Relaxed point defects in Zr4AlC3 (P63/mmc)

Each is one defect in a periodic cell, named by the atoms that it adds and removes. Nearby atoms may have rearranged, and its site needn't be the most stable one. Unless it was free, the lattice is the bulk crystal's, which may come from another functional.

Br in place of one C atom (Al14BrC41Zr56), relaxed in r2SCAN:
112
Lattice="-8.3513 -2.893 0 6.681 -5.7859 0 0 0 25.3003" pbc="T T T"
C -1.67 -8.677 0.002
C -3.339 -5.787 0.002
C -0.002 -5.787 0.002
C 3.343 -5.786 0.004
C -5.012 -2.891 0.004
C -1.671 -2.895 0.004
C 1.67 -2.893 0.008
Zr -1.67 -6.75 1.312
Zr 1.67 -6.75 1.315
Zr -6.68 -3.856 1.315
Zr -3.34 -3.858 1.315
Zr -0.001 -3.857 1.315
Zr 3.341 -3.859 1.315
Zr -1.67 -0.964 1.315
C 0 -7.715 2.783
C -5.011 -4.821 2.784
C -1.67 -4.821 2.783
C 1.671 -4.822 2.784
C 5.01 -4.822 2.783
C -3.341 -1.929 2.786
C 0 -1.929 2.784
Zr -3.34 -5.786 3.946
Zr -0.001 -5.786 3.946
Zr 3.341 -5.786 3.948
Zr -5.011 -2.893 3.948
Zr -1.67 -2.893 3.948
Zr 1.67 -2.893 3.947
Zr 0 0.001 3.946
Al -1.67 -6.75 6.317
Al 1.664 -6.745 6.316
Al -6.686 -3.858 6.314
Al -3.342 -3.865 6.316
Al 0.002 -3.861 6.314
Al 3.343 -3.853 6.314
Al -1.663 -0.962 6.316
Zr -3.34 -5.788 8.682
Zr -0.002 -5.785 8.682
Zr 3.343 -5.785 8.673
Zr -8.35 -2.892 8.682
Zr -5.013 -2.891 8.673
Zr -1.671 -2.896 8.673
Zr 1.67 -2.893 8.669
C -0.003 -7.716 9.845
C -5.011 -4.819 9.85
C -1.668 -4.823 9.845
C 1.673 -4.822 9.85
C 5.011 -4.819 9.845
C -3.341 -1.929 9.846
C -0.002 -1.93 9.85
Zr -1.67 -6.75 11.324
Zr 1.675 -6.742 11.302
Zr -6.682 -3.868 11.304
Zr -3.35 -3.857 11.302
Zr 0.01 -3.853 11.304
Zr 3.332 -3.851 11.304
Zr -1.665 -0.973 11.302
C -3.341 -5.787 12.635
C -0.001 -5.785 12.635
C 3.329 -5.791 12.618
C -8.35 -2.892 12.635
C -5.001 -2.9 12.618
C -1.669 -2.881 12.618
C 1.67 -2.893 12.63
Zr 0.104 -7.776 13.886
Zr 4.905 -4.881 13.886
Zr -1.669 -4.7 13.886
Zr -5.01 -4.831 13.957
Zr 1.662 -4.818 13.957
Zr -3.341 -1.929 13.955
Zr 0.008 -1.923 13.957
C 1.672 -6.735 15.433
C -3.354 -3.863 15.433
C -0.008 -3.861 15.418
C 3.348 -3.862 15.418
C -6.68 -3.848 15.418
C -1.658 -0.974 15.433
Br -1.67 -6.75 15.536
Zr 3.364 -5.793 16.593
Zr -5.017 -2.869 16.593
Zr -1.688 -2.91 16.593
Zr 1.67 -2.893 16.569
Zr -3.569 -5.668 16.811
Zr 0.216 -5.647 16.811
Zr 0.012 -0.257 16.811
Al 0.091 -7.732 19.004
Al 4.951 -4.892 19.004
Al -5.263 -4.688 19.01
Al -1.701 -4.734 19.004
Al 1.913 -4.67 19.01
Al 0.01 -2.214 19.01
Al -3.341 -1.929 18.966
Zr -3.358 -5.787 21.329
Zr 0.007 -5.77 21.329
Zr 0.01 -0.014 21.329
Zr 3.342 -5.791 21.381
Zr -5.007 -2.889 21.381
Zr -1.675 -2.892 21.381
Zr 1.67 -2.893 21.405
C -1.67 -6.75 22.483
C 1.662 -6.744 22.524
C -3.342 -3.867 22.524
C -0.005 -3.864 22.536
C 3.349 -3.859 22.536
C -6.684 -3.85 22.536
C -1.661 -0.961 22.524
Zr -0.004 -7.711 23.987
Zr -5.007 -4.822 24.001
Zr -1.671 -4.827 23.987
Zr 1.668 -4.824 24.001
Zr 5.016 -4.82 23.987
Zr -3.341 -1.929 24.003
Zr -0.001 -1.925 24.001
